Relaxed structures from a DFT study of AlHCl2 adsorbed on Al/Co-terminated CoAl(110)

They can include metastable forms and reference structures, such as a clean host or a free molecule. Learned potentials proposed many of the starting structures, and made any amorphous part.

A slab (Al33Cl2Co32H), relaxed in rev-vdW-DF2 with the first 32 atoms held:
68
Lattice="9.8332 0 0 -3.2777 9.2708 0 0 0 22.5" pbc="T T F"
Al 0 0 6
Co 2.458 0 6
Al 4.917 0 6
Co 7.375 0 6
Co -0.819 2.318 6
Al 1.639 2.318 6
Co 4.097 2.318 6
Al 6.555 2.318 6
Al -1.639 4.635 6
Co 0.819 4.635 6
Al 3.278 4.635 6
Co 5.736 4.635 6
Co -2.458 6.953 6
Al 0 6.953 6
Co 2.458 6.953 6
Al 4.917 6.953 6
Co 0.819 1.159 8.007
Al 3.278 1.159 8.007
Co 5.736 1.159 8.007
Al 8.194 1.159 8.007
Al 0 3.477 8.007
Co 2.458 3.477 8.007
Al 4.917 3.477 8.007
Co 7.375 3.477 8.007
Co -0.819 5.794 8.007
Al 1.639 5.794 8.007
Co 4.097 5.794 8.007
Al 6.555 5.794 8.007
Al -1.639 8.112 8.007
Co 0.819 8.112 8.007
Al 3.278 8.112 8.007
Co 5.736 8.112 8.007
Co 2.453 0.007 9.995
Al 4.919 0.002 9.999
Co -0.811 2.313 9.997
Al 1.636 2.316 10.028
Co 4.083 2.329 10.007
Al 6.563 2.312 10.013
Co 0.837 4.632 10.022
Al 3.28 4.64 10.028
Co 5.739 4.636 9.991
Al 8.194 4.632 10
Al -0.007 6.957 10.016
Co 2.454 6.951 10.006
Al 4.915 6.952 10.022
Co 7.368 6.951 9.998
Co 4.1 9.264 9.999
Al 6.553 9.265 10.021
Co 0.814 1.144 11.943
Co 5.737 1.129 11.924
Co 7.405 3.482 11.927
Co -0.858 5.776 11.918
Co 0.82 8.154 11.919
Co 4.078 5.762 11.973
Co 5.732 8.1 11.952
Al 3.292 1.171 12.132
Al 8.185 1.155 12.141
Al 4.978 3.45 12.086
Al 0.006 3.483 12.124
Co 2.461 3.468 12.051
Al -1.636 8.099 12.13
Al 6.522 5.781 12.176
Al 1.58 5.852 12.168
Al 3.285 8.084 12.165
H 2.184 3.125 13.514
Al 3.295 4.684 14.004
Cl 1.657 5.835 14.923
Cl 4.593 3.821 15.461

A slab (Al33Cl2Co32H), relaxed in rev-vdW-DF2 with the first 32 atoms held:
68
Lattice="9.8332 0 0 -3.2777 9.2708 0 0 0 22.5" pbc="T T F"
Al 0 0 6
Co 2.458 0 6
Al 4.917 0 6
Co 7.375 0 6
Co -0.819 2.318 6
Al 1.639 2.318 6
Co 4.097 2.318 6
Al 6.555 2.318 6
Al -1.639 4.635 6
Co 0.819 4.635 6
Al 3.278 4.635 6
Co 5.736 4.635 6
Co -2.458 6.953 6
Al 0 6.953 6
Co 2.458 6.953 6
Al 4.917 6.953 6
Co 0.819 1.159 8.007
Al 3.278 1.159 8.007
Co 5.736 1.159 8.007
Al 8.194 1.159 8.007
Al 0 3.477 8.007
Co 2.458 3.477 8.007
Al 4.917 3.477 8.007
Co 7.375 3.477 8.007
Co -0.819 5.794 8.007
Al 1.639 5.794 8.007
Co 4.097 5.794 8.007
Al 6.555 5.794 8.007
Al -1.639 8.112 8.007
Co 0.819 8.112 8.007
Al 3.278 8.112 8.007
Co 5.736 8.112 8.007
Al 0.001 0.002 10.022
Co 7.382 -0.001 9.999
Co -0.819 2.322 10.006
Al 1.635 2.314 10.028
Co 4.081 2.327 10.007
Al 6.554 2.315 9.999
Co 0.828 4.62 10.021
Al 3.279 4.639 10.028
Co 5.727 4.638 9.995
Al 8.188 4.641 10.016
Co 2.465 6.947 9.997
Co -2.459 6.96 9.998
Al 0.003 6.955 9.999
Al 4.921 6.957 10.021
Co -0.819 9.268 9.991
Al 1.646 9.266 10.013
Co 5.764 1.167 11.924
Co 7.336 3.462 11.919
Co -0.816 5.838 11.917
Co 4.109 5.804 11.943
Co 0.824 8.082 11.927
Co 0.842 1.188 11.972
Co 5.746 8.12 11.952
Al 3.323 1.111 12.087
Co 2.468 3.477 12.053
Al 4.91 3.459 12.132
Al 1.634 5.787 12.123
Al 6.568 5.796 12.13
Al 3.278 8.122 12.141
Al 8.222 1.161 12.164
Al -0.073 3.513 12.165
Al -1.638 8.148 12.176
H 2.697 3.857 13.515
Al 1.596 2.287 14.004
Cl -0.041 3.457 14.909
Cl 2.832 1.352 15.469

A slab (Al33Cl2Co32H), relaxed in rev-vdW-DF2 with the first 32 atoms held:
68
Lattice="9.8332 0 0 -3.2777 9.2708 0 0 0 22.5" pbc="T T F"
Al 0 0 6
Co 2.458 0 6
Al 4.917 0 6
Co 7.375 0 6
Co -0.819 2.318 6
Al 1.639 2.318 6
Co 4.097 2.318 6
Al 6.555 2.318 6
Al -1.639 4.635 6
Co 0.819 4.635 6
Al 3.278 4.635 6
Co 5.736 4.635 6
Co -2.458 6.953 6
Al 0 6.953 6
Co 2.458 6.953 6
Al 4.917 6.953 6
Co 0.819 1.159 8.007
Al 3.278 1.159 8.007
Co 5.736 1.159 8.007
Al 8.194 1.159 8.007
Al 0 3.477 8.007
Co 2.458 3.477 8.007
Al 4.917 3.477 8.007
Co 7.375 3.477 8.007
Co -0.819 5.794 8.007
Al 1.639 5.794 8.007
Co 4.097 5.794 8.007
Al 6.555 5.794 8.007
Al -1.639 8.112 8.007
Co 0.819 8.112 8.007
Al 3.278 8.112 8.007
Co 5.736 8.112 8.007
Co 2.444 0.012 10.007
Co -0.802 2.314 10.022
Al 1.641 2.322 10.028
Co 4.1 2.318 9.991
Al 6.555 2.315 10
Co 0.816 4.633 10.006
Al 3.276 4.634 10.022
Co 5.729 4.634 9.998
Al 8.187 4.64 10.016
Co 2.461 6.947 9.999
Al 4.914 6.948 10.021
Al 0.002 6.955 9.999
Co 7.369 6.961 9.996
Al 1.646 9.265 10.013
Co 4.106 9.267 9.997
Al 6.553 9.269 10.028
Co 5.765 1.165 11.928
Co 7.335 3.459 11.917
Co -0.819 5.836 11.919
Co 0.821 8.083 11.924
Co 5.73 8.098 11.943
Co 2.439 3.446 11.973
Co 4.093 5.783 11.952
Al 3.338 1.133 12.086
Co 0.822 1.151 12.054
Al 8.199 1.166 12.124
Al 6.558 5.782 12.131
Al -1.625 8.124 12.131
Al 3.268 8.108 12.141
Al -0.059 3.534 12.166
Al 4.883 3.464 12.175
Al 1.646 5.767 12.165
H 0.558 0.798 13.519
Al 1.655 2.37 14.004
Cl 0.011 3.522 14.916
Cl 2.956 1.518 15.465
